Relaxed surfaces of CaMnGe2O6 (C2/c)

Miller indices refer to the conventional cell with roughly a = 10.4 Å, b = 9.3 Å, c = 5.5 Å, beta = 104.4°. A slab's termination, or an adsorbate's site, needn't be the most stable one. Unless it was free, the lattice is the bulk crystal's, which may come from another functional.

A (110) slab (4 Ca, 8 Ge, 4 Mn and 24 O atoms), relaxed in r2SCAN+U:
40
Lattice="5.464 0 0 1.2576 6.7561 0 0 0 28.251" pbc="T T F"
O 3.523 3.758 7.534
O 2.055 0.013 8.121
Mn 2.814 1.981 8.142
Ge 3.686 5.121 8.53
O 1.04 2.541 8.984
O 5.288 5.252 9.391
Ca 0.262 0.486 9.613
O 3.831 1.805 9.948
Ge 0.957 3.951 9.952
O 2.503 4.913 9.967
O 1.789 0.588 11.569
Ge 3.342 1.508 11.565
O 5.95 3.688 11.587
O 4.529 0.194 11.984
Ca 4.081 4.933 12.028
O 3.241 2.814 12.686
Ge 0.596 0.329 12.93
Mn 1.367 3.618 13.499
O 2.302 5.525 13.469
O 0.499 1.652 14.028
O 4.964 4.487 14.224
O 3.161 0.614 14.784
Mn 4.095 2.521 14.754
Ge 4.867 5.81 15.322
O 2.222 3.326 15.566
Ca 1.381 1.207 16.225
O 6.397 5.946 16.269
O 4.976 2.451 16.666
Ge 2.12 4.632 16.688
O 3.674 5.551 16.684
O 2.959 1.226 18.285
Ge 4.505 2.188 18.301
O 1.631 4.334 18.305
Ca 5.2 5.653 18.64
O 0.174 0.886 18.862
O 4.422 3.597 19.269
Ge 1.775 1.018 19.723
Mn 2.648 4.158 20.11
O 3.407 6.126 20.132
O 1.939 2.381 20.718

A (010) slab (6 Ca, 12 Ge, 6 Mn and 36 O atoms), relaxed in r2SCAN+U:
60
Lattice="5.464 0 0 2.5151 9.9817 0 0 0 28.8072" pbc="T T F"
O 5.162 1.412 7.537
O 5.549 8.569 7.537
Ca 1.366 0 8.042
Ge 4.472 2.16 8.883
Ge 6.239 7.822 8.883
O 4.287 3.878 9.035
O 6.424 6.104 9.035
Mn 2.624 4.991 9.202
O 2.823 1.476 9.36
O 2.424 8.506 9.36
O 5.557 1.485 10.235
O 5.154 8.496 10.235
Mn 5.356 4.991 10.632
Ge 1.723 2.087 10.686
O 1.712 3.824 10.702
O 3.535 6.158 10.702
Ge 3.524 7.894 10.686
Ca 4.098 0 11.622
O 2.253 1.299 12.109
O 4.456 3.7 12.091
O 6.255 6.282 12.091
O 2.994 8.683 12.109
Ca 2.624 4.991 12.648
O 4.974 1.139 13.538
Ge 4.931 2.867 13.507
Ge 5.78 7.114 13.507
O 5.738 8.842 13.538
Mn 1.366 0 13.557
O 1.038 3.55 14.073
O 4.209 6.431 14.073
O 3.77 3.55 14.735
O 6.941 6.431 14.735
Mn 4.098 0 15.25
O 2.242 1.139 15.269
Ge 2.199 2.868 15.3
Ge 3.048 7.114 15.3
O 3.006 8.842 15.269
Ca 5.356 4.991 16.159
O 4.986 1.299 16.698
O 1.725 3.7 16.717
O 3.523 6.282 16.717
O 5.726 8.682 16.698
Ca 1.366 0 17.185
Ge 4.456 2.088 18.121
O 4.444 3.824 18.105
O 6.267 6.157 18.105
Ge 6.255 7.894 18.121
Mn 2.624 4.991 18.176
O 2.826 1.485 18.572
O 2.421 8.496 18.572
O 5.556 1.476 19.446
O 5.155 8.506 19.446
Mn 5.356 4.991 19.605
O 1.555 3.878 19.772
O 3.692 6.104 19.772
Ge 1.741 2.16 19.924
Ge 3.506 7.822 19.924
Ca 4.098 0 20.764
O 2.43 1.412 21.27
O 2.817 8.569 21.27

A (11-1) slab (6 Ca, 12 Ge, 6 Mn and 36 O atoms), relaxed in r2SCAN+U:
60
Lattice="6.8722 0 0 -0.1628 7.9569 0 0 0 28.2353" pbc="T T F"
O 6.331 0.127 7.805
O 2.408 1.158 8.12
Mn 4.321 0.547 8.161
O 0.44 2.866 8.187
O 5.092 4.901 8.294
Ge 0.721 1.12 8.425
Ge 5.875 3.561 8.975
O 1.753 5.967 9.016
Ca 2.667 3.589 9.087
O 4.731 2.289 9.281
Ca 6.347 6.412 9.49
O 4.201 7.431 9.943
O 0.319 0.799 10.253
Ge 2.867 6.323 10.283
O 6.778 4.191 10.409
O 3.474 4.81 10.864
Mn 4.716 1.236 11.156
O 2.696 2.035 11.171
Ge 1.533 0.835 11.56
O 1.922 7.109 11.632
Ge 6.464 4.123 12.152
O 5.253 2.917 12.407
O 6.053 5.859 12.475
Mn 3.115 3.695 12.556
O 4.62 0.171 12.935
O 1.073 4.022 13.013
O 0.874 0.981 13.21
Ge 4.814 6.562 13.541
Ca 1.282 6.227 13.816
O 3.524 5.466 13.858
Ca 5.423 1.73 14.419
O 3.181 2.491 14.378
Ge 1.891 1.394 14.695
O 5.832 6.976 15.025
O 5.632 3.935 15.222
O 2.086 7.786 15.3
Mn 3.59 4.262 15.68
O 0.652 2.098 15.76
O 1.452 5.04 15.829
Ge 0.241 3.834 16.084
O 4.784 0.848 16.603
Ge 5.172 7.122 16.675
O 4.009 5.922 17.065
Mn 1.989 6.721 17.08
O 3.231 3.147 17.372
O -0.073 3.765 17.827
Ge 3.839 1.634 17.953
O 6.386 7.158 17.982
O 2.505 0.525 18.293
Ca 0.359 1.544 18.746
O 1.974 5.667 18.955
Ca 4.038 4.367 19.15
O 4.953 1.989 19.219
Ge 0.83 4.396 19.26
Ge 5.984 6.836 19.81
O 1.614 3.055 19.942
O 6.266 5.09 20.049
O 4.297 6.799 20.115
Mn 2.384 7.409 20.075
O 0.374 7.829 20.431

A (22-1) slab (8 Ca, 16 Ge, 8 Mn and 48 O atoms), relaxed in r2SCAN+U with the first 34 atoms held:
80
Lattice="6.8722 0 0 -1.1626 11.7393 0 0 0 26.681" pbc="T T F"
O 3.207 2.425 11.116
Ca 5.453 1.669 11.378
O 5.705 3.997 11.39
Ge 5.419 7.449 11.361
O 1.54 5.193 11.465
Mn 3.653 4.502 11.591
Ge 3.736 10.225 11.693
Ge 1.974 1.514 11.909
Mn 2.056 7.237 12.011
O 4.169 6.546 12.137
Ge 0.29 4.291 12.241
O 0.004 7.742 12.213
Ca 0.257 10.07 12.225
O 2.503 9.315 12.486
O 0.783 2.602 12.712
O 4.819 11.148 12.83
O 2.434 0.288 13.014
O 3.438 4.114 13.667
O -0.109 4.994 13.851
O 5.09 1.8 13.969
O 2.207 6.827 14.195
Ge 5.582 0.111 14.44
Ca 4.453 6.071 14.456
O 4.706 8.399 14.468
O 0.54 9.595 14.544
Mn 2.653 8.904 14.67
Ge 3.898 2.888 14.772
Ge 0.974 5.916 14.988
Mn 1.056 11.639 15.09
O 3.17 10.948 15.216
O 0.167 0.405 15.291
Ca 0.42 2.733 15.303
Ge -0.71 8.693 15.32
O 2.666 1.977 15.565
O 4.086 7.103 7.515
O 5.897 4.842 7.944
O 0.598 8.072 7.919
O 3.113 9.803 8.138
Ca 5.301 8.926 8.2
O 5.603 11.309 8.299
O 2.66 0.828 8.437
Ge 4.59 5.931 8.595
Mn 3.516 11.716 8.585
Ge 1.802 8.911 8.839
Ge 6.259 3.428 8.875
O 5.147 2.155 9.018
Mn 2.981 2.76 9.031
Ca 1.225 6.014 9.014
O 1.052 3.471 9.06
Ge 0.186 11.666 9.152
O 3.464 4.813 9.327
O 5.741 6.708 9.781
O 0.79 10.123 9.819
O 2.348 7.699 9.992
O 3.333 11.515 10.639
O 0.856 0.768 10.704
O 4.957 9.158 10.922
O -0.247 6.983 15.759
O 5.017 3.634 15.977
O 1.376 4.626 16.042
O 2.363 8.443 16.689
O 3.919 6.019 16.862
O 5.841 9.434 16.9
O 1.246 11.329 17.353
Ge 4.524 4.476 17.529
O 4.819 0.932 17.625
Mn 2.89 1.642 17.65
O 0.726 2.247 17.664
Ca 3.485 10.127 17.668
Ge 6.484 0.976 17.812
Ge 2.908 7.231 17.842
Mn 1.194 4.426 18.097
Ge 0.119 10.211 18.086
O 3.212 3.574 18.243
O 5.979 4.832 18.382
O 1.598 6.338 18.543
Ca -0.59 7.215 18.482
O 5.685 11.299 18.739
O 4.112 8.069 18.762
O 0.624 9.038 19.165
